Relaxed structures from a DFT study of WOF2 adsorbed on Si-terminated tetragonal WSi2(112)

They can include metastable forms and reference structures, such as a clean host or a free molecule. Learned potentials proposed many of the starting structures, and made any amorphous part.

A slab (F2OSi60W25), relaxed in rev-vdW-DF2 with the first 48 atoms held:
88
Lattice="12.8777 0 0 -3.2607 9.6582 0 0 0 25" pbc="T T F"
Si 3.079 3.092 6
Si 9.518 3.092 6
Si -0.154 6.311 6
Si 6.285 6.311 6
Si 3.051 9.531 6
Si 9.49 9.531 6
Si 5.51 2.3 6.67
Si 11.949 2.3 6.67
Si 2.276 5.519 6.67
Si 8.715 5.519 6.67
Si -0.957 8.739 6.67
Si 5.482 8.739 6.67
W 1.479 1.485 7.322
W 7.918 1.485 7.322
W 4.685 4.705 7.322
W 11.124 4.705 7.322
W 1.451 7.924 7.322
W 7.89 7.924 7.322
Si 3.887 0.671 7.973
Si 10.326 0.671 7.973
Si 0.654 3.89 7.973
Si 7.093 3.89 7.973
Si 3.86 7.109 7.973
Si 10.299 7.109 7.973
Si 3.085 3.098 8.643
Si 9.524 3.098 8.643
Si -0.148 6.317 8.643
Si 6.29 6.317 8.643
Si 3.057 9.537 8.643
Si 9.496 9.537 8.643
W 5.493 2.283 9.294
W 11.932 2.283 9.294
W 2.26 5.503 9.294
W 8.699 5.503 9.294
W -0.973 8.722 9.294
W 5.465 8.722 9.294
Si 1.462 1.468 9.946
Si 7.901 1.468 9.946
Si 4.668 4.688 9.946
Si 11.107 4.688 9.946
Si 1.435 7.907 9.946
Si 7.874 7.907 9.946
Si 3.893 0.676 10.616
Si 10.332 0.676 10.616
Si 0.66 3.896 10.616
Si 7.099 3.896 10.616
Si 3.866 7.115 10.616
Si 10.304 7.115 10.616
W 9.486 9.529 11.248
W 3.075 3.083 11.314
W 9.523 3.085 11.263
W -0.155 6.326 11.299
W 6.279 6.31 11.269
W 3.058 9.519 11.263
Si 5.518 2.28 11.879
Si 11.945 2.293 11.914
Si 2.26 5.511 11.88
Si 8.705 5.522 11.868
Si -0.981 8.74 11.874
Si 5.48 8.747 11.874
Si 1.463 1.451 12.587
Si 4.688 4.696 12.712
Si 1.452 7.908 12.746
Si 7.883 7.883 12.748
Si 7.896 1.439 12.801
Si 11.115 4.646 12.758
W 3.905 0.683 13.176
W 10.381 0.706 13.195
W 0.68 3.9 13.195
W 7.123 3.918 13.17
W 3.889 7.145 13.187
W 10.317 7.136 13.173
Si 9.502 3.018 13.867
Si -0.167 6.209 13.918
Si 6.297 6.248 13.889
Si 3.042 9.51 13.893
Si 9.51 9.501 13.889
Si 3.079 3.049 13.996
Si 8.992 5.383 14.348
Si 2.432 5.482 14.344
Si 5.577 2.342 14.366
Si -0.669 8.518 14.437
Si 5.746 8.634 14.358
Si -0.741 2.258 14.66
W 1.646 1.359 15.147
O -1.08 9.273 15.872
F 11.483 2.611 16.116
F 1.595 2.325 16.776

A slab (F2OSi60W25), relaxed in rev-vdW-DF2 with the first 48 atoms held:
88
Lattice="12.8777 0 0 -3.2607 9.6582 0 0 0 25" pbc="T T F"
Si 3.079 3.092 6
Si 9.518 3.092 6
Si -0.154 6.311 6
Si 6.285 6.311 6
Si 3.051 9.531 6
Si 9.49 9.531 6
Si 5.51 2.3 6.67
Si 11.949 2.3 6.67
Si 2.276 5.519 6.67
Si 8.715 5.519 6.67
Si -0.957 8.739 6.67
Si 5.482 8.739 6.67
W 1.479 1.485 7.322
W 7.918 1.485 7.322
W 4.685 4.705 7.322
W 11.124 4.705 7.322
W 1.451 7.924 7.322
W 7.89 7.924 7.322
Si 3.887 0.671 7.973
Si 10.326 0.671 7.973
Si 0.654 3.89 7.973
Si 7.093 3.89 7.973
Si 3.86 7.109 7.973
Si 10.299 7.109 7.973
Si 3.085 3.098 8.643
Si 9.524 3.098 8.643
Si -0.148 6.317 8.643
Si 6.29 6.317 8.643
Si 3.057 9.537 8.643
Si 9.496 9.537 8.643
W 5.493 2.283 9.294
W 11.932 2.283 9.294
W 2.26 5.503 9.294
W 8.699 5.503 9.294
W -0.973 8.722 9.294
W 5.465 8.722 9.294
Si 1.462 1.468 9.946
Si 7.901 1.468 9.946
Si 4.668 4.688 9.946
Si 11.107 4.688 9.946
Si 1.435 7.907 9.946
Si 7.874 7.907 9.946
Si 3.893 0.676 10.616
Si 10.332 0.676 10.616
Si 0.66 3.896 10.616
Si 7.099 3.896 10.616
Si 3.866 7.115 10.616
Si 10.304 7.115 10.616
W 3.086 3.067 11.335
W 9.521 3.085 11.291
W -0.16 6.335 11.3
W 6.277 6.307 11.273
W 3.044 9.531 11.282
W 9.488 9.519 11.266
Si 5.506 2.278 11.894
Si 11.953 2.282 11.884
Si 2.26 5.526 11.883
Si 8.699 5.512 11.874
Si 5.479 8.744 11.874
Si -0.985 8.757 11.868
Si 1.445 1.457 12.618
Si 4.695 4.684 12.714
Si 11.099 4.659 12.698
Si 1.452 7.903 12.745
Si 7.876 7.882 12.741
Si 7.909 1.455 12.783
W 0.695 3.894 13.144
W 3.896 0.721 13.215
W 10.379 0.693 13.188
W 7.117 3.922 13.184
W 10.315 7.121 13.175
W 3.892 7.158 13.181
Si 9.522 3.062 13.909
Si -0.166 6.104 13.934
Si 6.288 6.257 13.895
Si 3.065 9.515 13.899
Si 9.484 9.471 13.934
Si 3.062 3.083 14.041
Si -0.628 8.344 14.281
Si 5.688 2.268 14.405
Si 12.053 2.259 14.407
Si 2.575 5.417 14.362
Si 8.897 5.458 14.379
Si 5.744 8.628 14.375
O 2.924 0.061 15.182
W 1.465 1.556 15.262
F 1.271 3.043 16.462
F 1.122 0.606 16.894

A slab (F2OSi60W25), relaxed in rev-vdW-DF2 with the first 48 atoms held:
88
Lattice="12.8777 0 0 -3.2607 9.6582 0 0 0 25" pbc="T T F"
Si 3.079 3.092 6
Si 9.518 3.092 6
Si -0.154 6.311 6
Si 6.285 6.311 6
Si 3.051 9.531 6
Si 9.49 9.531 6
Si 5.51 2.3 6.67
Si 11.949 2.3 6.67
Si 2.276 5.519 6.67
Si 8.715 5.519 6.67
Si -0.957 8.739 6.67
Si 5.482 8.739 6.67
W 1.479 1.485 7.322
W 7.918 1.485 7.322
W 4.685 4.705 7.322
W 11.124 4.705 7.322
W 1.451 7.924 7.322
W 7.89 7.924 7.322
Si 3.887 0.671 7.973
Si 10.326 0.671 7.973
Si 0.654 3.89 7.973
Si 7.093 3.89 7.973
Si 3.86 7.109 7.973
Si 10.299 7.109 7.973
Si 3.085 3.098 8.643
Si 9.524 3.098 8.643
Si -0.148 6.317 8.643
Si 6.29 6.317 8.643
Si 3.057 9.537 8.643
Si 9.496 9.537 8.643
W 5.493 2.283 9.294
W 11.932 2.283 9.294
W 2.26 5.503 9.294
W 8.699 5.503 9.294
W -0.973 8.722 9.294
W 5.465 8.722 9.294
Si 1.462 1.468 9.946
Si 7.901 1.468 9.946
Si 4.668 4.688 9.946
Si 11.107 4.688 9.946
Si 1.435 7.907 9.946
Si 7.874 7.907 9.946
Si 3.893 0.676 10.616
Si 10.332 0.676 10.616
Si 0.66 3.896 10.616
Si 7.099 3.896 10.616
Si 3.866 7.115 10.616
Si 10.304 7.115 10.616
W 3.072 3.083 11.266
W 9.517 3.089 11.29
W -0.154 6.305 11.267
W 6.285 6.294 11.314
W 3.05 9.538 11.289
W 9.484 9.527 11.276
Si 5.498 2.299 11.894
Si 11.944 2.293 11.879
Si 2.261 5.522 11.874
Si 8.71 5.534 11.876
Si -0.958 8.74 11.877
Si 5.483 8.735 11.883
Si 1.468 1.443 12.748
Si 7.9 1.45 12.738
Si 4.657 4.664 12.709
Si 11.147 4.682 12.697
Si 1.429 7.877 12.761
Si 7.882 7.868 12.792
W 3.919 0.705 13.187
W 10.357 0.703 13.189
W 0.683 3.923 13.184
W 7.124 3.929 13.179
W 3.887 7.147 13.173
W 10.341 7.137 13.177
Si 3.083 3.022 13.883
Si 9.526 3.02 13.893
Si -0.146 6.249 13.9
Si 3.049 9.447 13.898
Si 9.496 9.452 13.899
Si 6.245 6.27 13.957
Si -0.651 2.157 14.371
Si 9.134 5.326 14.422
Si 2.587 5.365 14.362
Si -0.721 8.626 14.361
Si 5.724 8.635 14.39
Si 5.815 2.072 14.455
W 6.579 4.059 15.784
F 8.573 5.273 16.056
O 4.979 4.495 16.22
F 7.564 3.101 17.081

A slab (F2OSi60W25), relaxed in rev-vdW-DF2 with the first 48 atoms held:
88
Lattice="12.8777 0 0 -3.2607 9.6582 0 0 0 25" pbc="T T F"
Si 3.079 3.092 6
Si 9.518 3.092 6
Si -0.154 6.311 6
Si 6.285 6.311 6
Si 3.051 9.531 6
Si 9.49 9.531 6
Si 5.51 2.3 6.67
Si 11.949 2.3 6.67
Si 2.276 5.519 6.67
Si 8.715 5.519 6.67
Si -0.957 8.739 6.67
Si 5.482 8.739 6.67
W 1.479 1.485 7.322
W 7.918 1.485 7.322
W 4.685 4.705 7.322
W 11.124 4.705 7.322
W 1.451 7.924 7.322
W 7.89 7.924 7.322
Si 3.887 0.671 7.973
Si 10.326 0.671 7.973
Si 0.654 3.89 7.973
Si 7.093 3.89 7.973
Si 3.86 7.109 7.973
Si 10.299 7.109 7.973
Si 3.085 3.098 8.643
Si 9.524 3.098 8.643
Si -0.148 6.317 8.643
Si 6.29 6.317 8.643
Si 3.057 9.537 8.643
Si 9.496 9.537 8.643
W 5.493 2.283 9.294
W 11.932 2.283 9.294
W 2.26 5.503 9.294
W 8.699 5.503 9.294
W -0.973 8.722 9.294
W 5.465 8.722 9.294
Si 1.462 1.468 9.946
Si 7.901 1.468 9.946
Si 4.668 4.688 9.946
Si 11.107 4.688 9.946
Si 1.435 7.907 9.946
Si 7.874 7.907 9.946
Si 3.893 0.676 10.616
Si 10.332 0.676 10.616
Si 0.66 3.896 10.616
Si 7.099 3.896 10.616
Si 3.866 7.115 10.616
Si 10.304 7.115 10.616
W 3.086 3.081 11.264
W 9.517 3.089 11.261
W -0.158 6.301 11.31
W 6.29 6.311 11.287
W 3.044 9.527 11.272
W 9.487 9.549 11.299
Si 5.497 2.299 11.872
Si 11.931 2.311 11.867
Si 2.277 5.509 11.878
Si 8.72 5.507 11.889
Si -0.976 8.736 11.876
Si 5.478 8.735 11.871
Si 7.888 1.443 12.723
Si 11.099 4.656 12.665
Si 1.456 7.899 12.713
Si 1.476 1.461 12.774
Si 4.664 4.673 12.785
Si 7.878 7.898 12.758
W 3.918 0.702 13.186
W 10.343 0.702 13.174
W 0.692 3.911 13.158
W 7.12 3.91 13.175
W 3.889 7.145 13.18
W 10.335 7.113 13.161
Si 9.443 3.026 13.909
Si 3.079 3.069 13.884
Si 6.276 6.291 13.899
Si 3.048 9.486 13.894
Si 9.499 9.452 13.928
Si -0.18 6.216 14.014
Si -0.702 8.606 14.344
Si -0.703 2.167 14.401
Si 5.709 2.223 14.368
Si 2.393 5.51 14.374
Si 8.757 5.508 14.415
Si 5.601 8.749 14.367
W 10.996 4.737 15.37
O 11.794 2.985 15.791
F -1.653 6.366 16.391
F 10.061 4.33 17.001

A slab (F2OSi60W25), relaxed in rev-vdW-DF2 with the first 48 atoms held:
88
Lattice="12.8777 0 0 -3.2607 9.6582 0 0 0 25" pbc="T T F"
Si 3.079 3.092 6
Si 9.518 3.092 6
Si -0.154 6.311 6
Si 6.285 6.311 6
Si 3.051 9.531 6
Si 9.49 9.531 6
Si 5.51 2.3 6.67
Si 11.949 2.3 6.67
Si 2.276 5.519 6.67
Si 8.715 5.519 6.67
Si -0.957 8.739 6.67
Si 5.482 8.739 6.67
W 1.479 1.485 7.322
W 7.918 1.485 7.322
W 4.685 4.705 7.322
W 11.124 4.705 7.322
W 1.451 7.924 7.322
W 7.89 7.924 7.322
Si 3.887 0.671 7.973
Si 10.326 0.671 7.973
Si 0.654 3.89 7.973
Si 7.093 3.89 7.973
Si 3.86 7.109 7.973
Si 10.299 7.109 7.973
Si 3.085 3.098 8.643
Si 9.524 3.098 8.643
Si -0.148 6.317 8.643
Si 6.29 6.317 8.643
Si 3.057 9.537 8.643
Si 9.496 9.537 8.643
W 5.493 2.283 9.294
W 11.932 2.283 9.294
W 2.26 5.503 9.294
W 8.699 5.503 9.294
W -0.973 8.722 9.294
W 5.465 8.722 9.294
Si 1.462 1.468 9.946
Si 7.901 1.468 9.946
Si 4.668 4.688 9.946
Si 11.107 4.688 9.946
Si 1.435 7.907 9.946
Si 7.874 7.907 9.946
Si 3.893 0.676 10.616
Si 10.332 0.676 10.616
Si 0.66 3.896 10.616
Si 7.099 3.896 10.616
Si 3.866 7.115 10.616
Si 10.304 7.115 10.616
W 3.07 3.087 11.311
W 9.521 3.076 11.325
W -0.152 6.319 11.297
W 6.271 6.316 11.273
W 3.052 9.535 11.255
W 9.491 9.528 11.259
Si 11.944 2.291 11.895
Si 2.28 5.534 11.912
Si 8.699 5.517 11.885
Si -0.958 8.729 11.883
Si 5.48 8.741 11.883
Si 5.481 2.292 11.996
Si 7.92 1.443 12.588
Si 1.442 1.467 12.584
Si 11.129 4.677 12.725
Si 1.43 7.933 12.703
Si 7.879 7.877 12.731
Si 4.729 4.727 12.781
W 3.845 0.667 13.214
W 10.389 0.683 13.202
W 0.668 3.889 13.173
W 7.151 3.921 13.167
W 10.328 7.118 13.161
W 3.875 7.224 13.188
Si 3.033 3.463 13.929
Si 6.313 6.244 13.915
Si -0.17 6.262 13.909
Si 9.474 9.438 13.881
Si 2.97 9.578 13.911
Si 9.514 3.028 13.971
Si -0.706 2.201 14.439
Si 8.958 5.425 14.381
Si 5.736 8.602 14.373
Si -1 8.73 14.414
Si 2.248 5.754 14.461
Si 7.144 2.032 14.846
O 3.493 2.085 14.783
W 1.541 1.384 15.249
F 0.597 0.398 16.613
F 1.845 2.527 16.763
